Relaxed structures from a DFT study of these cases:
- dicarbonyl(methylcyclopentadienyl)(nitrosyl)molybdenum adsorbed on a full inhibitor layer of acetylacetone (enol) (bound by Hacac → C5H7O2* + ½ H2; 3.4 per nm²) on bare TiN(100)
- the reaction Mo(MeCp)(CO)2(NO) → O* + C8H7MoNO2* (Mo(MeCp)(CO)2(NO) = dicarbonyl(methylcyclopentadienyl)(nitrosyl)molybdenum) at a full inhibitor layer of acetylacetone (enol) (bound by Hacac → C5H7O2* + ½ H2; 3.4 per nm²) on bare TiN(100)
- the reaction [C5H7O2]* + Mo(MeCp)(CO)2(NO) → [C5H7O2]Mo(MeCp)(CO)(NO)* + CO (Mo(MeCp)(CO)2(NO) = dicarbonyl(methylcyclopentadienyl)(nitrosyl)molybdenum) at a full inhibitor layer of acetylacetone (enol) (bound by Hacac → C5H7O2* + ½ H2; 3.4 per nm²) on bare TiN(100)
- dicarbonyl(methylcyclopentadienyl)(nitrosyl)molybdenum adsorbed on a full inhibitor layer of acetylacetone (enol) (bound by Hacac → C5H7O2* + ½ H2; 3.4 per nm²), less one molecule per cell, on bare TiN(100)
- the reaction Mo(MeCp)(CO)2(NO) → O* + C8H7MoNO2* (Mo(MeCp)(CO)2(NO) = dicarbonyl(methylcyclopentadienyl)(nitrosyl)molybdenum) at a full inhibitor layer of acetylacetone (enol) (bound by Hacac → C5H7O2* + ½ H2; 3.4 per nm²), less one molecule per cell, on bare TiN(100)
- the reaction Mo(MeCp)(CO)2(NO) → Mo(MeCp)(CO)2(NO)* (between the inhibitors; Mo(MeCp)(CO)2(NO) = dicarbonyl(methylcyclopentadienyl)(nitrosyl)molybdenum) at a full inhibitor layer of acetylacetone (enol) (bound by Hacac → C5H7O2* + ½ H2; 3.4 per nm²), less one molecule per cell, on bare TiN(100)
- the reaction [C5H7O2]* + Mo(MeCp)(CO)2(NO) → [C5H7O2]Mo(MeCp)(CO)(NO)* + CO (Mo(MeCp)(CO)2(NO) = dicarbonyl(methylcyclopentadienyl)(nitrosyl)molybdenum) at a full inhibitor layer of acetylacetone (enol) (bound by Hacac → C5H7O2* + ½ H2; 3.4 per nm²), less one molecule per cell, on bare TiN(100)

They can include metastable forms and reference structures, such as a clean host or a free molecule. Learned potentials proposed many of the starting structures, and made any amorphous part.

A slab (C38H49MoN81O15Ti80), relaxed in r2SCAN+rVV10 with the first 80 atoms held:
264
Lattice="13.3585 0 0 0 13.3585 0 0 0 30" pbc="T T F"
N 0 0 6
N 6.679 0 6
Ti 4.676 0.668 6
Ti 11.355 0.668 6
N 2.672 1.336 6
N 9.351 1.336 6
Ti 0.668 2.004 6
Ti 7.347 2.004 6
N 5.343 2.672 6
N 12.023 2.672 6
Ti 3.34 3.34 6
Ti 10.019 3.34 6
N 1.336 4.008 6
N 8.015 4.008 6
Ti 6.011 4.676 6
Ti 12.691 4.676 6
N 4.008 5.343 6
N 10.687 5.343 6
Ti 2.004 6.011 6
Ti 8.683 6.011 6
N 0 6.679 6
N 6.679 6.679 6
Ti 4.676 7.347 6
Ti 11.355 7.347 6
N 2.672 8.015 6
N 9.351 8.015 6
Ti 0.668 8.683 6
Ti 7.347 8.683 6
N 5.343 9.351 6
N 12.023 9.351 6
Ti 3.34 10.019 6
Ti 10.019 10.019 6
N 1.336 10.687 6
N 8.015 10.687 6
Ti 6.011 11.355 6
Ti 12.691 11.355 6
N 4.008 12.023 6
N 10.687 12.023 6
Ti 2.004 12.691 6
Ti 8.683 12.691 6
Ti 0 0 8.112
Ti 6.679 0 8.112
N 4.676 0.668 8.112
N 11.355 0.668 8.112
Ti 2.672 1.336 8.112
Ti 9.351 1.336 8.112
N 0.668 2.004 8.112
N 7.347 2.004 8.112
Ti 5.343 2.672 8.112
Ti 12.023 2.672 8.112
N 3.34 3.34 8.112
N 10.019 3.34 8.112
Ti 1.336 4.008 8.112
Ti 8.015 4.008 8.112
N 6.011 4.676 8.112
N 12.691 4.676 8.112
Ti 4.008 5.343 8.112
Ti 10.687 5.343 8.112
N 2.004 6.011 8.112
N 8.683 6.011 8.112
Ti 0 6.679 8.112
Ti 6.679 6.679 8.112
N 4.676 7.347 8.112
N 11.355 7.347 8.112
Ti 2.672 8.015 8.112
Ti 9.351 8.015 8.112
N 0.668 8.683 8.112
N 7.347 8.683 8.112
Ti 5.343 9.351 8.112
Ti 12.023 9.351 8.112
N 3.34 10.019 8.112
N 10.019 10.019 8.112
Ti 1.336 10.687 8.112
Ti 8.015 10.687 8.112
N 6.011 11.355 8.112
N 12.691 11.355 8.112
Ti 4.008 12.023 8.112
Ti 10.687 12.023 8.112
N 2.004 12.691 8.112
N 8.683 12.691 8.112
N -0.001 0.002 10.242
N 6.678 0.002 10.241
Ti 4.639 0.658 10.22
Ti 11.319 0.657 10.221
Ti 0.701 2.004 10.23
Ti 7.38 2.004 10.228
N 5.343 2.672 10.236
N 12.023 2.672 10.237
Ti 3.308 3.335 10.229
Ti 9.988 3.336 10.229
Ti 6.046 4.686 10.215
Ti 12.725 4.686 10.216
N 4.008 5.341 10.239
N 10.688 5.341 10.24
Ti 1.981 6.022 10.224
Ti 8.661 6.022 10.224
Ti 4.671 7.353 10.231
Ti 11.351 7.353 10.231
Ti 0.695 8.668 10.224
Ti 7.375 8.667 10.223
N 5.344 9.351 10.241
N 12.023 9.351 10.242
Ti 3.313 10.036 10.224
Ti 9.993 10.036 10.224
Ti 6.016 11.349 10.231
Ti 12.696 11.349 10.233
Ti 2.027 12.683 10.229
Ti 8.706 12.682 10.227
N 2.672 1.333 10.269
N 9.352 1.333 10.267
N 1.335 4.01 10.26
N 8.015 4.011 10.26
N 6.671 6.685 10.259
N 13.351 6.685 10.26
N 2.678 8.016 10.262
N 9.358 8.016 10.262
N 1.33 10.687 10.263
N 8.01 10.687 10.262
N 4.015 12.017 10.26
N 10.695 12.017 10.261
Ti 5.339 2.674 12.205
Ti 12.018 2.674 12.206
Ti 4.003 5.352 12.216
Ti 10.684 5.352 12.218
Ti 5.344 9.349 12.221
Ti 12.023 9.349 12.222
Ti 0.001 13.351 12.219
Ti 6.679 13.35 12.216
N 4.701 0.674 12.324
N 11.38 0.674 12.326
N 0.653 1.997 12.345
N 7.331 1.997 12.342
N 5.985 4.671 12.308
N 12.664 4.67 12.309
N 2.018 6.008 12.302
N 8.697 6.008 12.302
N 4.672 7.345 12.327
N 11.351 7.345 12.328
N 0.655 8.686 12.295
N 7.334 8.686 12.292
N 3.353 10.011 12.297
N 10.032 10.011 12.298
N 6.015 11.353 12.323
N 12.694 11.354 12.327
N 1.991 12.695 12.309
N 8.669 12.694 12.304
Ti 2.677 1.331 12.427
Ti 9.35 1.331 12.422
N 3.357 3.352 12.357
N 10.036 3.352 12.358
Ti 1.343 4.001 12.392
Ti 8.022 4.002 12.392
Ti 0.007 6.671 12.402
Ti 6.686 6.672 12.4
Ti 2.677 8.019 12.425
Ti 9.357 8.019 12.426
Ti 1.336 10.681 12.428
Ti 8.014 10.681 12.425
Ti 4.005 12.024 12.409
Ti 10.683 12.026 12.41
O 9.488 1.236 14.404
O 2.835 1.255 14.419
O 1.103 4.17 14.373
O 7.776 4.17 14.371
O 13.271 6.746 14.395
O 6.597 6.756 14.392
O 2.616 8.041 14.374
O 9.294 8.04 14.373
O 1.343 10.646 14.376
O 8.016 10.646 14.371
O 4.054 11.99 14.371
O 10.724 11.993 14.378
H 12.41 2.139 14.93
H 5.692 2.163 14.928
C 0.182 3.932 15.218
C 6.848 3.942 15.211
H 0.748 1.867 15.284
H 7.388 1.867 15.278
C 10.086 1.296 15.528
C 6.543 2.506 15.531
C 13.254 2.493 15.538
C 6.124 6.311 15.482
C 12.801 6.298 15.485
C 3.396 1.276 15.561
H 10.359 3.408 15.568
C 2.291 8.095 15.6
C 8.965 8.096 15.599
C 1.431 10.461 15.629
C 8.108 10.463 15.623
C 4.277 12.278 15.583
C 10.948 12.295 15.586
H 3.427 3.408 15.678
C 12.799 4.94 15.849
C 6.112 4.953 15.842
H 3.217 6.196 15.935
H 9.868 6.184 15.943
H 4.868 7.977 15.921
H 11.548 7.968 15.919
H 5.48 10.55 15.949
H 12.141 10.564 15.976
H 0.388 12.288 16.034
H 7.074 12.296 16.033
C 4.067 0.191 16.142
C 10.753 0.22 16.129
C 10.025 2.616 16.244
C 1.797 9.248 16.231
C 8.474 9.252 16.226
C 3.272 2.557 16.345
H 1.544 6.275 16.445
C 2.478 6.84 16.409
C 9.148 6.85 16.417
C 5.597 7.343 16.431
C 12.268 7.328 16.434
H 8.997 2.869 16.51
H 8.207 6.298 16.487
C 4.719 11.144 16.46
C 11.381 11.167 16.476
C 1.147 11.656 16.498
C 7.835 11.66 16.49
H 6.243 2.379 16.572
H 12.951 2.352 16.576
H 3.865 10.48 16.623
H 10.522 10.509 16.64
H 2.051 12.263 16.584
H 8.745 12.259 16.564
H 2.259 2.656 16.743
H 5.519 4.676 16.704
H 12.207 4.663 16.713
H 6.428 7.996 16.708
H 13.101 7.973 16.726
H 11.111 0.376 17.139
H 10.632 2.627 17.148
H 4.387 0.318 17.169
H 3.971 2.603 17.179
H 5.163 6.907 17.327
H 11.818 6.888 17.32
H 1.712 9.204 17.31
H 8.389 9.21 17.306
H 2.772 7.059 17.436
H 9.465 7.077 17.434
H 5.094 11.481 17.425
H 11.751 11.511 17.44
H 0.834 11.369 17.501
H 7.532 11.382 17.5
H 8.077 0.976 17.599
C 7.874 0.984 18.658
O 9.982 4.738 18.66
H 5.663 1.239 18.752
N 9.124 4.095 19.142
C 6.604 1.119 19.267
O 5.48 4.936 19.291
C 6.383 4.253 19.516
H 9.903 0.724 19.56
C 8.839 0.85 19.698
Mo 7.872 3.019 19.909
C 6.779 1.063 20.679
C 8.171 0.893 20.951
H 5.997 1.115 21.421
C 8.076 3.91 21.651
C 8.788 0.681 22.294
H 9.824 1.018 22.312
H 8.776 12.977 22.55
O 8.206 4.376 22.698
H 8.243 1.216 23.071

A slab (C38H49MoN81O15Ti80), relaxed in r2SCAN+rVV10 with the first 80 atoms held:
264
Lattice="13.3585 0 0 0 13.3585 0 0 0 30" pbc="T T F"
N 0 0 6
N 6.679 0 6
Ti 4.676 0.668 6
Ti 11.355 0.668 6
N 2.672 1.336 6
N 9.351 1.336 6
Ti 0.668 2.004 6
Ti 7.347 2.004 6
N 5.343 2.672 6
N 12.023 2.672 6
Ti 3.34 3.34 6
Ti 10.019 3.34 6
N 1.336 4.008 6
N 8.015 4.008 6
Ti 6.011 4.676 6
Ti 12.691 4.676 6
N 4.008 5.343 6
N 10.687 5.343 6
Ti 2.004 6.011 6
Ti 8.683 6.011 6
N 0 6.679 6
N 6.679 6.679 6
Ti 4.676 7.347 6
Ti 11.355 7.347 6
N 2.672 8.015 6
N 9.351 8.015 6
Ti 0.668 8.683 6
Ti 7.347 8.683 6
N 5.343 9.351 6
N 12.023 9.351 6
Ti 3.34 10.019 6
Ti 10.019 10.019 6
N 1.336 10.687 6
N 8.015 10.687 6
Ti 6.011 11.355 6
Ti 12.691 11.355 6
N 4.008 12.023 6
N 10.687 12.023 6
Ti 2.004 12.691 6
Ti 8.683 12.691 6
Ti 0 0 8.112
Ti 6.679 0 8.112
N 4.676 0.668 8.112
N 11.355 0.668 8.112
Ti 2.672 1.336 8.112
Ti 9.351 1.336 8.112
N 0.668 2.004 8.112
N 7.347 2.004 8.112
Ti 5.343 2.672 8.112
Ti 12.023 2.672 8.112
N 3.34 3.34 8.112
N 10.019 3.34 8.112
Ti 1.336 4.008 8.112
Ti 8.015 4.008 8.112
N 6.011 4.676 8.112
N 12.691 4.676 8.112
Ti 4.008 5.343 8.112
Ti 10.687 5.343 8.112
N 2.004 6.011 8.112
N 8.683 6.011 8.112
Ti 0 6.679 8.112
Ti 6.679 6.679 8.112
N 4.676 7.347 8.112
N 11.355 7.347 8.112
Ti 2.672 8.015 8.112
Ti 9.351 8.015 8.112
N 0.668 8.683 8.112
N 7.347 8.683 8.112
Ti 5.343 9.351 8.112
Ti 12.023 9.351 8.112
N 3.34 10.019 8.112
N 10.019 10.019 8.112
Ti 1.336 10.687 8.112
Ti 8.015 10.687 8.112
N 6.011 11.355 8.112
N 12.691 11.355 8.112
Ti 4.008 12.023 8.112
Ti 10.687 12.023 8.112
N 2.004 12.691 8.112
N 8.683 12.691 8.112
N -0.001 0.003 10.24
N 6.678 0.003 10.24
Ti 4.641 0.657 10.216
Ti 11.321 0.658 10.216
Ti 0.699 2.008 10.231
Ti 7.378 2.008 10.23
N 5.343 2.672 10.237
N 12.023 2.672 10.237
Ti 3.307 3.339 10.229
Ti 9.986 3.339 10.229
Ti 6.047 4.686 10.22
Ti 12.726 4.686 10.221
N 4.008 5.342 10.241
N 10.688 5.342 10.241
Ti 1.981 6.019 10.229
Ti 8.661 6.02 10.228
Ti 4.669 7.353 10.232
Ti 11.349 7.353 10.232
Ti 0.694 8.665 10.224
Ti 7.373 8.665 10.223
N 5.343 9.351 10.241
N 12.022 9.351 10.241
Ti 3.312 10.034 10.224
Ti 9.991 10.033 10.223
Ti 6.014 11.35 10.231
Ti 12.694 11.35 10.231
Ti 2.026 12.68 10.225
Ti 8.706 12.681 10.224
N 2.672 1.333 10.26
N 9.351 1.333 10.259
N 1.335 4.01 10.269
N 8.014 4.011 10.267
N 6.671 6.685 10.26
N 13.351 6.684 10.26
N 2.677 8.015 10.263
N 9.356 8.015 10.263
N 1.329 10.686 10.261
N 8.008 10.686 10.26
N 4.015 12.017 10.259
N 10.694 12.017 10.258
Ti 5.348 2.67 12.207
Ti 12.027 2.67 12.207
Ti 4.007 5.352 12.218
Ti 10.686 5.352 12.218
Ti 5.342 9.352 12.22
Ti 12.021 9.352 12.221
Ti 0.003 13.351 12.219
Ti 6.682 13.35 12.218
N 4.702 0.672 12.308
N 11.381 0.672 12.307
N 3.354 3.346 12.343
N 10.033 3.346 12.341
N 5.986 4.669 12.324
N 12.665 4.669 12.326
N 2.017 6.008 12.308
N 8.697 6.009 12.305
N 4.671 7.348 12.326
N 11.351 7.348 12.326
N 0.654 8.691 12.297
N 7.333 8.69 12.295
N 3.352 10.016 12.294
N 10.031 10.016 12.293
N 6.014 11.357 12.325
N 12.694 11.357 12.326
N 1.989 12.694 12.303
N 8.668 12.694 12.303
Ti 2.665 1.341 12.391
Ti 9.343 1.341 12.389
N 0.651 1.992 12.361
N 7.33 1.992 12.361
Ti 1.333 4.011 12.429
Ti 8.013 4.012 12.425
Ti 0.003 6.677 12.41
Ti 6.682 6.677 12.409
Ti 2.671 8.022 12.43
Ti 9.35 8.021 12.431
Ti 1.328 10.683 12.422
Ti 8.007 10.683 12.419
Ti 4.001 12.029 12.401
Ti 10.68 12.03 12.397
O 2.926 1.162 14.374
O 9.607 1.162 14.373
O 1.199 4.092 14.418
O 7.879 4.109 14.408
O 6.637 6.713 14.37
O 13.319 6.707 14.371
O 2.66 8.06 14.379
O 9.336 8.06 14.38
O 1.383 10.662 14.368
O 8.058 10.658 14.362
O 4.1 11.934 14.397
O 10.784 11.927 14.396
H 5.038 3.15 14.911
H 11.727 3.17 14.876
C 3.856 1.394 15.209
C 10.558 1.403 15.184
H 3.34 3.474 15.236
H 10.029 3.479 15.224
C 4.174 2.831 15.51
C 10.871 2.84 15.483
C 7.306 4.072 15.543
C 4.567 12.378 15.49
C 11.262 12.383 15.478
H 7.326 1.938 15.645
C 0.633 4.068 15.558
C 6.403 6.412 15.577
C 13.081 6.408 15.578
C 2.554 8.238 15.632
C 9.231 8.24 15.632
C 1.695 10.605 15.597
C 8.376 10.608 15.59
H 0.638 1.937 15.69
C 4.584 0.379 15.847
C 11.302 0.392 15.81
H 11.865 8.127 15.938
H 5.789 10.686 15.942
H 3.578 6.401 16.036
H 10.242 6.395 16.043
H 5.185 8.127 15.953
H 12.465 10.688 15.972
H 0.728 12.478 15.952
H 7.372 12.457 15.975
C 6.611 5.138 16.129
C 13.295 5.137 16.135
C 2.177 9.451 16.232
C 8.859 9.457 16.229
C 0.783 2.795 16.35
C 7.45 2.79 16.318
H 9.092 12.498 16.263
C 5.073 11.339 16.446
C 1.513 11.867 16.396
C 8.201 11.876 16.378
H 2.427 12.463 16.363
H 4.465 2.985 16.55
H 11.172 2.996 16.519
C 2.834 7.046 16.504
C 9.507 7.053 16.509
C 5.952 7.539 16.459
C 12.619 7.532 16.457
C 11.75 11.358 16.456
H 11.925 0.679 16.65
H 1.923 6.452 16.611
H 8.594 6.464 16.63
H 0.111 8.195 16.638
H 6.802 8.209 16.618
H 5.176 0.658 16.711
H 1.8 2.719 16.742
H 8.461 2.725 16.733
H 4.227 10.707 16.73
H 10.896 10.739 16.744
H 6.745 2.735 17.146
H 6.276 4.992 17.148
H 0.089 2.754 17.189
H 12.947 4.993 17.15
H 2.251 9.492 17.313
H 8.936 9.502 17.309
H 5.521 11.767 17.34
H 12.193 11.8 17.346
H 5.589 7.194 17.425
H 12.231 7.181 17.411
H 1.284 11.658 17.442
H 8.052 11.686 17.441
H 3.165 7.337 17.501
H 9.847 7.343 17.502
H 9.801 0.755 17.903
O 10.706 4.702 18.482
H 7.243 0.742 18.722
C 9.46 0.747 18.929
N 10.043 3.969 19.121
C 8.113 0.746 19.362
O 6.386 4.323 19.654
C 7.391 3.782 19.825
C 10.292 0.728 20.086
H 11.372 0.719 20.093
Mo 9.065 2.776 20.085
C 8.112 0.721 20.79
C 9.462 0.707 21.239
H 7.24 0.694 21.426
C 9.358 3.761 21.77
C 9.92 0.595 22.656
H 10.894 1.063 22.797
O 9.547 4.285 22.779
H 10.009 12.902 22.937
H 9.214 1.064 23.341

A slab (C38H49MoN81O15Ti80), relaxed in r2SCAN+rVV10 with the first 80 atoms held:
264
Lattice="13.3585 0 0 0 13.3585 0 0 0 30" pbc="T T F"
N 0 0 6
N 6.679 0 6
Ti 4.676 0.668 6
Ti 11.355 0.668 6
N 2.672 1.336 6
N 9.351 1.336 6
Ti 0.668 2.004 6
Ti 7.347 2.004 6
N 5.343 2.672 6
N 12.023 2.672 6
Ti 3.34 3.34 6
Ti 10.019 3.34 6
N 1.336 4.008 6
N 8.015 4.008 6
Ti 6.011 4.676 6
Ti 12.691 4.676 6
N 4.008 5.343 6
N 10.687 5.343 6
Ti 2.004 6.011 6
Ti 8.683 6.011 6
N 0 6.679 6
N 6.679 6.679 6
Ti 4.676 7.347 6
Ti 11.355 7.347 6
N 2.672 8.015 6
N 9.351 8.015 6
Ti 0.668 8.683 6
Ti 7.347 8.683 6
N 5.343 9.351 6
N 12.023 9.351 6
Ti 3.34 10.019 6
Ti 10.019 10.019 6
N 1.336 10.687 6
N 8.015 10.687 6
Ti 6.011 11.355 6
Ti 12.691 11.355 6
N 4.008 12.023 6
N 10.687 12.023 6
Ti 2.004 12.691 6
Ti 8.683 12.691 6
Ti 0 0 8.112
Ti 6.679 0 8.112
N 4.676 0.668 8.112
N 11.355 0.668 8.112
Ti 2.672 1.336 8.112
Ti 9.351 1.336 8.112
N 0.668 2.004 8.112
N 7.347 2.004 8.112
Ti 5.343 2.672 8.112
Ti 12.023 2.672 8.112
N 3.34 3.34 8.112
N 10.019 3.34 8.112
Ti 1.336 4.008 8.112
Ti 8.015 4.008 8.112
N 6.011 4.676 8.112
N 12.691 4.676 8.112
Ti 4.008 5.343 8.112
Ti 10.687 5.343 8.112
N 2.004 6.011 8.112
N 8.683 6.011 8.112
Ti 0 6.679 8.112
Ti 6.679 6.679 8.112
N 4.676 7.347 8.112
N 11.355 7.347 8.112
Ti 2.672 8.015 8.112
Ti 9.351 8.015 8.112
N 0.668 8.683 8.112
N 7.347 8.683 8.112
Ti 5.343 9.351 8.112
Ti 12.023 9.351 8.112
N 3.34 10.019 8.112
N 10.019 10.019 8.112
Ti 1.336 10.687 8.112
Ti 8.015 10.687 8.112
N 6.011 11.355 8.112
N 12.691 11.355 8.112
Ti 4.008 12.023 8.112
Ti 10.687 12.023 8.112
N 2.004 12.691 8.112
N 8.683 12.691 8.112
N -0.001 0.001 10.222
N 6.677 0.004 10.236
Ti 11.366 0.643 10.238
Ti 4.638 0.65 10.221
Ti 0.685 1.959 10.246
Ti 7.373 2.007 10.222
N 5.338 2.672 10.235
N 12.023 2.671 10.243
Ti 3.298 3.337 10.233
Ti 9.984 3.329 10.23
Ti 6.047 4.686 10.213
Ti 12.734 4.685 10.217
N 4.007 5.338 10.238
N 10.689 5.336 10.238
Ti 1.982 6.025 10.216
Ti 8.662 6.023 10.221
Ti 11.349 7.344 10.223
Ti 4.671 7.35 10.223
Ti 0.693 8.671 10.221
Ti 7.376 8.669 10.22
N 5.344 9.352 10.237
N 12.025 9.362 10.25
Ti 3.313 10.045 10.223
Ti 9.995 10.036 10.224
Ti 6.025 11.348 10.225
Ti 12.715 11.395 10.246
Ti 8.704 12.692 10.224
N 2.671 1.332 10.275
N 9.361 1.332 10.272
N 1.332 3.999 10.271
N 8.015 4.012 10.256
N 6.672 6.686 10.256
N 13.351 6.687 10.255
N 2.679 8.018 10.255
N 9.359 8.017 10.258
N 1.33 10.689 10.275
N 8.013 10.688 10.262
N 4.004 12.02 10.266
N 10.696 12.018 10.263
Ti 1.982 12.699 10.261
Ti 5.341 2.675 12.204
Ti 12.015 2.669 12.211
Ti 4.007 5.345 12.216
Ti 10.687 5.351 12.216
Ti 12.019 9.342 12.221
Ti 5.345 9.35 12.215
Ti 6.68 13.351 12.211
N 4.704 0.674 12.317
N 11.355 0.686 12.301
N 0.658 2.02 12.333
N 7.33 2 12.334
N 5.982 4.674 12.305
N 12.661 4.674 12.309
N 2.016 6.006 12.285
N 8.697 6.009 12.295
N 4.679 7.344 12.311
N 11.352 7.345 12.319
N 0.659 8.687 12.284
N 7.337 8.686 12.288
N 3.361 10.009 12.294
N 10.034 10.011 12.297
N 12.685 11.325 12.322
N 6.018 11.352 12.322
N 2.014 12.685 12.302
N 8.664 12.698 12.296
Ti 2.69 1.34 12.431
Ti 9.337 1.347 12.442
N 3.352 3.357 12.363
N 10.034 3.353 12.36
Ti 1.333 4.02 12.428
Ti 8.019 4.009 12.387
Ti 0.007 6.685 12.393
Ti 6.684 6.676 12.396
Ti 2.688 8.007 12.409
Ti 9.357 8.017 12.417
Ti 8.012 10.676 12.429
Ti 4.018 12.019 12.417
Ti 10.669 12.028 12.399
Ti 1.349 10.663 12.453
Ti -0.001 13.352 12.788
O 2.693 7.948 14.333
O 10.62 12.079 14.347
O 2.885 1.279 14.409
O 9.411 1.298 14.412
O 1.056 4.216 14.388
O 7.749 4.196 14.361
O 6.595 6.793 14.391
O 13.302 6.818 14.364
O 9.315 8.027 14.354
O 1.429 10.539 14.403
O 8.037 10.628 14.384
O 4.053 12.001 14.357
O 13.335 13.331 14.432
H 5.604 2.237 14.884
H 7.3 1.885 15.209
H 12.364 2.266 15.166
C 6.813 3.972 15.193
C 0.168 4.046 15.29
H 0.685 1.965 15.438
C 10.013 1.347 15.54
C 6.475 2.539 15.484
C 6.141 6.354 15.492
C 12.826 6.436 15.478
C 10.972 12.398 15.517
C 3.405 1.269 15.565
H 10.071 3.478 15.642
C 2.413 7.982 15.574
C 9.049 8.091 15.594
C 8.208 10.463 15.632
C 4.319 12.289 15.564
C 13.24 2.643 15.709
C 1.588 10.35 15.65
H 12.35 10.812 15.747
H 3.269 3.394 15.755
C 6.1 4.992 15.838
H 11.666 8.19 15.811
C 12.817 5.096 15.893
H 3.416 6.124 15.916
H 5.633 10.638 15.857
H 10.047 6.24 15.969
H 4.949 8.056 15.978
H 7.27 12.35 16.028
C 4.096 0.185 16.135
C 10.736 0.299 16.097
H 0.82 12.306 16.069
H 1.698 6.095 16.244
C 1.973 9.129 16.232
C 8.611 9.26 16.233
C 9.876 2.634 16.308
H 8.331 6.211 16.292
C 2.597 6.707 16.34
C 11.569 11.298 16.333
C 3.225 2.511 16.395
C 9.229 6.828 16.384
C 12.316 7.516 16.375
C 4.836 11.154 16.395
H 6.179 2.386 16.522
C 5.67 7.394 16.462
H 4.031 10.425 16.527
H 10.793 10.55 16.521
C 7.952 11.654 16.515
C 1.348 11.503 16.583
H 8.849 2.752 16.662
H 5.507 4.717 16.702
H 6.529 8.015 16.728
H 13.172 8.105 16.719
H 8.887 12.19 16.691
H 12.995 2.573 16.77
H 12.254 4.858 16.787
H 2.237 2.502 16.856
H 2.306 11.889 16.935
H 11.156 0.462 17.081
H 4.417 0.312 17.162
H 3.961 2.581 17.195
H 10.546 2.671 17.165
H 11.798 7.131 17.248
H 1.892 9.066 17.311
H 8.578 9.232 17.316
H 11.971 11.646 17.28
H 2.761 6.895 17.4
H 5.236 6.965 17.362
H 9.404 7.02 17.442
H 5.189 11.475 17.373
H 0.81 11.159 17.467
H 7.554 11.356 17.485
O 1.611 4.3 18.649
C 1.216 5.18 19.273
N 0.761 7.922 19.259
O 10.943 5.919 19.586
C 12.018 6.203 19.882
Mo 0.537 6.702 20.4
H 3.162 6.253 21.934
C 2.117 6.381 22.171
H 1.863 8.6 22.197
C 1.442 7.618 22.343
H 1.412 4.276 22.49
C 1.196 5.335 22.515
C 0.09 7.327 22.674
H 11.19 5.615 22.78
C 13.319 5.904 22.825
H 12.676 8.051 22.889
H 12.125 4.129 22.983
C 12.079 5.186 23.245
H 11.944 5.256 24.327
